Relaxed structures from a DFT study of an O vacancy in amorphous In-Ga-Zn oxide (In:Ga:Zn = 1:1:2)

They can include metastable forms and reference structures, such as a clean host or a free molecule. Learned potentials proposed many of the starting structures, and made any amorphous part.

A periodic cell (Ga18In18O89Zn36), relaxed in r2SCAN:
161
Lattice="12.801 0 0 0 12.801 0 0 0 12.801" pbc="T T T"
O 1.994 3.626 0.118
In 4.115 8.5 0.084
Zn 1.405 7.272 0.247
O 3.586 0.509 0.339
O 8.815 2.051 0.474
O 10.326 8.778 0.547
O 8.749 11.554 0.46
O 6.096 2.478 0.603
Zn 3.516 4.743 0.559
O 5.467 10.189 0.625
O 2.204 9.175 0.792
Zn 0.546 2.65 0.946
O 7.407 5.089 0.893
Zn 11.468 5.27 1.131
O 11.04 0.326 1.211
Ga 7.637 3.279 1.302
O 0.161 11.028 1.321
Zn 5.148 1.01 1.382
O 0.157 6.481 1.414
O 11.833 3.511 1.677
Zn 11.344 9.939 1.681
O 7.574 7.87 1.777
Ga 2.603 0.544 1.904
O 0.86 0.96 1.888
Zn 9.442 7.564 1.887
In 10.358 2.121 1.973
O 4.779 7.802 1.956
O 4.641 4.7 2.156
Zn 6.335 9.604 2.236
Zn 8.92 11.706 2.342
In 6.188 6.18 2.38
O 2.983 11.625 2.526
Ga 12.329 12.546 2.502
O 3.693 1.815 2.671
O 8.873 3.38 2.716
In 1.584 10.065 2.707
O 10.593 6.391 2.862
O 5.686 12.677 2.91
O 12.452 8.911 3.038
Ga 12.388 7.052 3.063
O 10.749 11.299 3.125
O 7.822 10.366 3.217
Ga 4.416 3.312 3.35
O 8.45 0.484 3.498
O 11.431 1.167 3.685
Ga 4.202 8.298 3.662
Ga 4.38 11.6 3.747
O 5.122 9.9 3.855
O 6.122 2.688 4.002
O 7.559 5.545 3.969
O 2.45 8.643 4.026
O 0.513 11.613 3.994
Ga 6.71 0.888 4.067
In 9.611 4.811 4.064
O 5.108 6.853 4.35
O 11.559 3.966 4.622
O 0.351 6.46 4.591
In 11.843 10.172 4.696
In 10.04 0.093 4.811
O 3.482 4.017 4.804
O 9.952 9.13 4.849
Ga 8.185 9.782 4.825
Ga 12.302 2.314 4.851
O 1.259 1.785 5.034
Zn 6.958 3.935 5.226
O 3.447 12.136 5.242
Zn 6.765 6.686 5.329
Zn 1.574 12.605 5.359
Zn 4.249 5.574 5.647
O 6.19 0.271 5.763
O 8.776 3.673 5.845
O 10.131 6.158 5.802
In 1.523 7.722 5.772
Ga 2.39 2.989 5.88
O 7.714 8.23 5.855
In 12.246 5.287 6.098
Ga 9.606 7.837 6.087
O 11.015 11.541 6.075
O 0.164 9.227 6.174
O 8.95 0.64 6.462
O 11.532 1.726 6.456
O 6.077 5.257 6.526
O 7.99 10.7 6.505
Zn 4.355 0.309 6.581
O 3.185 6.839 6.571
O 1.139 3.965 6.876
Ga 7.467 12.515 6.922
O 3.591 2.125 6.956
Zn 9.704 2.354 6.99
Zn 9.351 4.956 7.191
Zn 9.886 10.521 7.324
O 1.001 12.248 7.383
Zn 11.854 0.002 7.46
O 0.329 6.656 7.455
Zn 6.885 9.31 7.454
Zn 0.941 10.354 7.524
O 11.155 4.361 7.727
O 10.087 8.547 7.721
Zn 12.577 2.859 7.91
Zn 3.791 7.706 8.137
Zn 11.956 7.943 8.23
O 2.496 9.382 8.236
Zn 6.552 5.963 8.308
O 5.182 9.37 8.331
Zn 1.525 5.207 8.481
O 4.359 12.704 8.469
O 8.394 5.463 8.73
O 10.541 11.675 8.74
O 7.448 12.42 8.726
O 7.344 7.951 8.766
O 9.427 2.177 8.931
O 12.382 1.214 9.027
In 3.815 2.196 8.975
O 12.683 9.559 9.092
In 3.808 10.777 9.217
Zn 1.175 0.068 9.342
Zn 9.162 0.23 9.337
O 5.007 6.494 9.38
O 2.364 6.651 9.505
O 0.235 4.002 9.635
Zn 11.467 5.14 9.556
In 9.157 7.525 9.611
Zn 8.559 3.735 9.725
O 2.992 4.079 9.664
Zn 6.001 0.166 9.869
O 11.178 6.983 9.945
In 1.693 8.525 10.009
Ga 11.379 10.574 9.958
O 2.413 1.306 10.249
O 5.486 2.035 10.162
In 5.804 8.42 10.179
In 11.106 2.241 10.414
Ga 3.672 5.675 10.555
O 10.115 9.373 10.617
O 2.011 11.395 10.559
O 10.259 4.123 10.75
O 3.706 9.012 10.795
O 4.89 11.599 10.851
In 1.502 3.067 11.012
O 9.947 0.528 11.143
O 7.429 3.996 11.23
O 7.285 9.713 11.379
O 12.124 11.329 11.431
Zn 3.312 12.713 11.419
O 8.434 6.876 11.496
Ga 5.877 3.03 11.626
O 4.787 4.569 11.746
Zn 11.313 8.078 11.674
O 0.436 8.453 11.697
O 6.946 0.037 11.772
O 12.611 1.928 11.873
Zn 6.53 5.641 11.909
O 5.768 7.41 12.027
Zn 9.192 10.108 12.13
Ga 6.238 11.141 12.079
Zn 11.722 0.187 12.264
O 3.027 6.472 12.314
In 1.05 10.48 12.284
Ga 8.607 0.429 12.436
In 9.431 5.24 12.389
Zn 7.445 8.17 12.678

A periodic cell (Ga18In18O89Zn36), relaxed in HSE06:
161
Lattice="12.801 0 0 0 12.801 0 0 0 12.801" pbc="T T T"
O 1.989 3.621 0.097
In 4.12 8.499 0.08
Zn 1.41 7.281 0.248
O 3.588 0.485 0.354
O 8.822 2.032 0.487
O 10.328 8.78 0.547
O 8.787 11.558 0.469
O 6.113 2.468 0.599
Zn 3.513 4.736 0.551
O 5.482 10.166 0.615
O 2.211 9.185 0.779
Zn 0.554 2.636 0.935
O 7.4 5.078 0.893
Zn 11.479 5.265 1.145
O 11.064 0.341 1.216
Ga 7.653 3.274 1.292
O 0.167 11.024 1.314
Zn 5.14 1.021 1.392
O 0.152 6.5 1.413
O 11.844 3.503 1.668
Zn 11.341 9.95 1.687
O 7.566 7.846 1.77
Ga 2.608 0.537 1.912
O 0.87 0.957 1.892
Zn 9.439 7.543 1.857
O 4.777 7.787 1.941
In 10.375 2.127 1.962
O 4.636 4.694 2.161
Zn 6.327 9.585 2.243
In 6.183 6.165 2.375
Zn 8.893 11.693 2.359
O 2.969 11.623 2.547
Ga 12.335 12.551 2.502
O 3.685 1.827 2.665
O 8.891 3.378 2.706
In 1.578 10.064 2.693
O 10.589 6.388 2.864
O 5.665 12.683 2.934
O 12.442 8.917 3.043
Ga 12.376 7.06 3.059
O 10.742 11.306 3.127
O 7.818 10.335 3.23
Ga 4.411 3.312 3.361
O 8.427 0.458 3.526
Ga 4.191 8.288 3.639
O 11.42 1.176 3.689
O 5.098 9.892 3.844
Ga 4.368 11.593 3.758
O 6.11 2.682 4.021
O 7.559 5.536 3.959
O 2.438 8.629 3.985
O 0.508 11.618 3.981
Ga 6.694 0.884 4.086
In 9.608 4.806 4.063
O 5.107 6.854 4.329
O 11.556 3.972 4.63
O 0.338 6.464 4.584
In 11.849 10.187 4.691
In 10.04 0.092 4.798
O 3.485 4.013 4.82
Ga 8.194 9.781 4.841
Ga 12.295 2.319 4.854
O 9.96 9.152 4.887
O 1.251 1.795 5.047
Zn 6.958 3.94 5.231
Zn 6.765 6.691 5.303
O 3.447 12.141 5.253
Zn 1.574 12.608 5.354
Zn 4.243 5.594 5.64
In 1.512 7.725 5.739
O 6.192 0.281 5.788
O 8.776 3.677 5.846
O 10.125 6.165 5.793
Ga 2.385 2.992 5.891
O 7.72 8.225 5.855
In 12.245 5.293 6.093
Ga 9.608 7.839 6.095
O 0.208 9.258 6.138
O 11.019 11.552 6.06
O 8.959 0.627 6.45
O 11.532 1.737 6.457
O 6.074 5.275 6.516
O 3.184 6.887 6.537
O 7.986 10.698 6.512
Zn 4.353 0.315 6.599
O 1.136 3.977 6.871
Ga 7.478 12.516 6.923
O 3.574 2.129 6.983
Zn 9.697 2.343 6.983
Zn 9.361 4.962 7.183
Zn 9.903 10.521 7.31
O 0.319 6.668 7.434
O 0.993 12.243 7.396
Zn 11.86 0.014 7.456
Zn 6.889 9.304 7.465
Zn 0.951 10.344 7.532
O 11.161 4.38 7.725
O 10.088 8.541 7.725
Zn 12.569 2.877 7.91
Zn 3.776 7.716 8.131
Zn 6.55 5.957 8.304
Zn 11.948 7.926 8.258
O 2.509 9.406 8.271
O 5.188 9.371 8.348
Zn 1.51 5.221 8.485
O 4.348 12.695 8.484
O 8.392 5.459 8.722
O 10.553 11.668 8.737
O 7.454 12.44 8.723
O 7.347 7.951 8.78
O 9.433 2.18 8.927
O 12.383 1.236 9.028
In 3.813 2.213 8.989
O 12.689 9.544 9.095
In 3.822 10.778 9.233
Zn 1.184 0.081 9.339
Zn 9.175 0.229 9.331
O 5.002 6.492 9.373
O 2.367 6.665 9.496
O 0.246 4.027 9.638
Zn 11.456 5.128 9.565
In 9.15 7.528 9.622
Zn 8.563 3.739 9.725
O 2.992 4.086 9.673
Zn 6.004 0.167 9.869
O 11.156 6.974 9.953
In 1.715 8.532 10.021
Ga 11.387 10.566 9.953
O 2.413 1.323 10.248
O 5.471 2.032 10.174
In 5.797 8.403 10.173
In 11.099 2.23 10.412
Ga 3.671 5.679 10.553
O 10.121 9.374 10.613
O 2.017 11.401 10.587
O 10.262 4.105 10.759
O 3.716 9.009 10.804
O 4.897 11.599 10.855
In 1.491 3.072 11.002
O 9.948 0.533 11.142
O 7.428 3.982 11.229
O 7.29 9.699 11.384
O 12.129 11.325 11.422
Zn 3.318 12.726 11.42
O 8.431 6.862 11.492
Ga 5.877 3.03 11.63
O 4.789 4.565 11.742
Zn 11.32 8.09 11.671
O 0.448 8.462 11.686
O 6.965 0.008 11.773
O 12.608 1.929 11.853
Zn 6.531 5.629 11.912
O 5.755 7.4 12.008
Zn 9.191 10.104 12.129
Ga 6.239 11.124 12.07
Zn 11.722 0.182 12.261
O 3.023 6.468 12.303
In 1.048 10.482 12.281
Ga 8.615 0.419 12.44
In 9.438 5.244 12.377
Zn 7.422 8.15 12.674

A periodic cell (Ga18In18O89Zn36), relaxed in r2SCAN:
161
Lattice="12.801 0 0 0 12.801 0 0 0 12.801" pbc="T T T"
O 1.988 3.63 0.112
In 4.119 8.486 0.09
O 3.585 0.495 0.332
Zn 1.405 7.278 0.258
O 8.745 11.553 0.44
O 8.805 2.039 0.476
O 10.333 8.783 0.548
O 6.083 2.489 0.589
Zn 3.509 4.744 0.564
O 5.473 10.175 0.619
O 2.215 9.174 0.81
Zn 0.539 2.626 0.93
O 7.419 5.091 0.86
Zn 11.491 5.259 1.148
O 11.03 0.31 1.225
Ga 7.637 3.281 1.273
O 0.169 11.025 1.334
Zn 5.151 1.01 1.365
O 0.172 6.476 1.429
O 11.826 3.492 1.668
Zn 11.353 9.937 1.686
O 7.581 7.869 1.774
Ga 2.607 0.54 1.901
O 0.866 0.96 1.91
Zn 9.453 7.561 1.878
In 10.345 2.109 1.977
O 4.79 7.786 1.974
O 4.651 4.705 2.154
Zn 6.354 9.615 2.231
Zn 8.938 11.713 2.32
In 6.202 6.174 2.362
O 2.99 11.619 2.521
Ga 12.334 12.546 2.506
O 3.701 1.818 2.655
O 8.866 3.394 2.698
In 1.59 10.065 2.724
O 10.596 6.393 2.871
O 5.697 12.682 2.896
O 12.464 8.906 3.046
Ga 12.391 7.048 3.071
O 10.752 11.292 3.134
O 7.838 10.377 3.211
Ga 4.425 3.31 3.343
O 8.463 0.492 3.478
O 11.43 1.162 3.69
Ga 4.213 8.31 3.666
Ga 4.393 11.608 3.735
O 5.136 9.909 3.843
O 6.125 2.687 4.003
O 7.536 5.551 3.962
O 0.519 11.607 3.999
Ga 6.723 0.89 4.054
In 9.602 4.81 4.058
O 2.465 8.648 4.071
O 5.056 6.878 4.434
O 11.557 3.963 4.609
O 0.363 6.443 4.589
In 11.848 10.171 4.702
In 10.04 0.077 4.8
Ga 12.305 2.313 4.846
O 3.483 4.015 4.792
Ga 8.191 9.789 4.822
O 9.955 9.133 4.853
O 1.263 1.782 5.025
Zn 6.956 3.93 5.233
O 3.46 12.142 5.228
Zn 6.754 6.688 5.331
Zn 1.583 12.598 5.366
Zn 4.246 5.554 5.676
O 6.209 0.269 5.752
O 8.778 3.678 5.839
O 10.121 6.156 5.79
In 1.521 7.705 5.777
O 7.713 8.232 5.846
Ga 2.395 2.978 5.861
In 12.23 5.28 6.092
Ga 9.604 7.835 6.083
O 11.018 11.54 6.08
O 0.172 9.22 6.17
O 8.965 0.654 6.447
O 11.563 1.746 6.468
O 6.078 5.251 6.534
O 7.992 10.704 6.505
Zn 4.374 0.305 6.569
O 3.048 6.628 6.73
O 3.607 2.123 6.936
O 1.163 3.97 6.878
Ga 7.486 12.529 6.92
Zn 9.731 2.363 6.987
Zn 9.354 4.955 7.193
Zn 9.883 10.515 7.329
O 0.314 6.668 7.431
Zn 6.891 9.302 7.448
O 1.024 12.236 7.362
Zn 0.944 10.349 7.515
Zn 11.865 12.794 7.451
O 11.164 4.38 7.722
O 10.086 8.538 7.719
Zn 12.601 2.848 7.924
Zn 3.805 7.721 8.134
Zn 1.778 5.368 8.198
Zn 11.955 7.944 8.239
O 2.501 9.36 8.218
Zn 6.551 5.953 8.322
O 5.173 9.346 8.305
O 4.367 12.687 8.45
O 8.397 5.471 8.728
O 10.527 11.659 8.746
O 7.472 12.461 8.725
O 7.341 7.953 8.77
O 9.473 2.204 8.927
O 12.375 1.14 9.021
In 3.789 2.199 8.954
O 12.69 9.562 9.092
In 3.812 10.771 9.2
Zn 9.201 0.266 9.331
Zn 1.161 0.044 9.357
O 4.989 6.489 9.373
O 2.331 6.658 9.547
O 2.938 4.099 9.607
Zn 11.497 5.143 9.557
In 9.162 7.513 9.602
Zn 8.573 3.734 9.737
O 0.053 3.786 9.726
Zn 6.003 0.163 9.855
O 11.191 6.981 9.943
In 1.695 8.547 10.018
Ga 11.378 10.571 9.96
O 2.415 1.295 10.24
O 5.432 2.01 10.166
In 5.803 8.413 10.18
In 11.179 2.296 10.416
Ga 3.642 5.672 10.558
O 10.117 9.359 10.613
O 2.011 11.375 10.555
O 10.23 4.157 10.777
O 3.718 9.011 10.791
O 4.894 11.589 10.837
In 1.508 3.058 11.007
O 9.961 0.561 11.142
O 7.369 3.985 11.178
O 7.28 9.708 11.37
Zn 3.323 12.712 11.404
O 8.43 6.881 11.487
O 12.109 11.304 11.45
Ga 5.839 3.023 11.609
O 4.747 4.562 11.73
Zn 11.321 8.082 11.672
O 0.443 8.461 11.71
O 6.936 0.038 11.768
O 12.641 1.872 11.905
Zn 6.528 5.628 11.876
O 5.768 7.395 12.028
Zn 9.195 10.103 12.12
Ga 6.237 11.137 12.072
Zn 11.695 0.175 12.262
O 3.028 6.482 12.331
In 1.052 10.486 12.299
Ga 8.605 0.431 12.412
In 9.466 5.291 12.402
Zn 7.443 8.167 12.673

A periodic cell (Ga18In18O89Zn36), relaxed in HSE06:
161
Lattice="12.801 0 0 0 12.801 0 0 0 12.801" pbc="T T T"
O 1.983 3.626 0.093
In 4.123 8.484 0.086
O 3.587 0.471 0.347
Zn 1.409 7.288 0.258
O 8.786 11.558 0.449
O 8.81 2.021 0.491
O 10.335 8.785 0.548
O 6.099 2.479 0.585
Zn 3.506 4.737 0.556
O 5.487 10.153 0.61
O 2.222 9.183 0.797
Zn 0.546 2.611 0.919
O 7.415 5.077 0.858
O 11.057 0.326 1.229
Zn 11.503 5.256 1.162
Ga 7.651 3.274 1.266
O 0.175 11.022 1.327
Zn 5.143 1.02 1.375
O 0.168 6.494 1.429
O 11.838 3.486 1.658
Zn 11.349 9.95 1.691
Zn 9.452 7.542 1.849
O 7.575 7.844 1.765
Ga 2.612 0.534 1.909
O 0.876 0.957 1.917
In 10.363 2.117 1.964
O 4.791 7.771 1.96
O 4.648 4.7 2.16
Zn 6.345 9.592 2.237
Zn 8.908 11.7 2.337
In 6.2 6.158 2.353
O 2.976 11.618 2.542
Ga 12.341 12.552 2.506
O 3.695 1.83 2.648
O 8.884 3.392 2.689
In 1.583 10.064 2.711
O 10.591 6.391 2.874
O 5.676 12.687 2.92
O 12.453 8.914 3.05
Ga 12.378 7.058 3.067
O 10.744 11.3 3.135
O 7.832 10.343 3.224
Ga 4.421 3.309 3.354
O 8.438 0.464 3.507
Ga 4.202 8.3 3.643
O 11.42 1.171 3.694
Ga 4.38 11.601 3.746
O 5.111 9.9 3.832
O 7.534 5.543 3.95
O 6.115 2.681 4.021
O 2.454 8.633 4.031
O 0.513 11.613 3.987
Ga 6.706 0.886 4.075
In 9.599 4.805 4.056
O 5.053 6.881 4.417
O 11.553 3.969 4.615
O 0.349 6.446 4.581
In 11.853 10.186 4.697
In 10.041 0.077 4.788
Ga 12.298 2.318 4.848
O 3.488 4.008 4.808
Ga 8.198 9.788 4.839
O 9.963 9.155 4.891
O 1.254 1.793 5.038
Zn 6.955 3.935 5.237
O 3.461 12.147 5.239
Zn 6.753 6.692 5.305
Zn 1.582 12.6 5.364
Zn 4.239 5.572 5.669
In 1.509 7.707 5.743
O 6.21 0.281 5.777
O 8.779 3.682 5.839
O 10.114 6.163 5.779
O 7.719 8.228 5.846
Ga 2.391 2.981 5.874
In 12.226 5.287 6.085
Ga 9.606 7.837 6.09
O 0.216 9.25 6.131
O 11.021 11.551 6.065
O 8.974 0.642 6.436
O 11.564 1.757 6.468
O 6.075 5.269 6.524
O 7.987 10.703 6.513
Zn 4.371 0.309 6.587
O 3.04 6.668 6.705
O 1.16 3.985 6.876
Ga 7.496 12.531 6.923
O 3.587 2.126 6.965
Zn 9.724 2.353 6.979
Zn 9.363 4.961 7.185
Zn 9.899 10.516 7.315
Zn 11.872 0.004 7.446
O 0.302 6.682 7.407
O 1.016 12.229 7.37
Zn 6.896 9.296 7.458
Zn 0.954 10.338 7.522
O 11.17 4.402 7.718
O 10.085 8.531 7.724
Zn 12.593 2.865 7.923
Zn 3.792 7.731 8.133
Zn 1.762 5.394 8.189
Zn 6.551 5.947 8.317
Zn 11.946 7.928 8.268
O 5.179 9.344 8.321
O 2.514 9.385 8.253
O 4.359 12.674 8.464
O 8.398 5.469 8.72
O 10.54 11.651 8.742
O 7.481 12.484 8.723
O 7.344 7.952 8.784
O 9.486 2.21 8.922
O 12.378 1.154 9.021
In 3.787 2.221 8.97
O 12.695 9.547 9.095
In 3.827 10.771 9.215
Zn 9.217 0.269 9.327
Zn 1.173 0.057 9.35
O 4.985 6.486 9.368
O 2.335 6.674 9.538
O 2.933 4.107 9.618
Zn 11.479 5.131 9.566
In 9.155 7.514 9.613
Zn 8.58 3.738 9.737
O 0.051 3.792 9.733
Zn 6.005 0.164 9.855
O 11.171 6.971 9.953
In 1.715 8.556 10.029
Ga 11.385 10.564 9.955
O 2.417 1.311 10.239
O 5.415 2.005 10.179
In 5.798 8.398 10.175
In 11.184 2.291 10.413
Ga 3.64 5.677 10.556
O 10.122 9.359 10.608
O 2.016 11.381 10.583
O 10.231 4.139 10.79
O 3.728 9.008 10.799
O 4.9 11.589 10.84
In 1.498 3.061 11.001
O 9.962 0.572 11.142
O 7.361 3.972 11.167
O 7.285 9.693 11.377
O 12.112 11.298 11.443
Zn 3.328 12.724 11.404
O 8.427 6.866 11.482
Ga 5.839 3.022 11.613
O 4.747 4.558 11.727
Zn 11.328 8.094 11.67
O 0.454 8.47 11.699
O 6.956 0.008 11.77
O 12.642 1.869 11.889
Zn 6.529 5.615 11.876
O 5.756 7.385 12.01
Zn 9.194 10.1 12.119
Ga 6.238 11.12 12.063
Zn 11.692 0.171 12.256
O 3.025 6.481 12.32
In 1.049 10.488 12.296
Ga 8.615 0.422 12.415
In 9.474 5.296 12.394
Zn 7.422 8.145 12.668
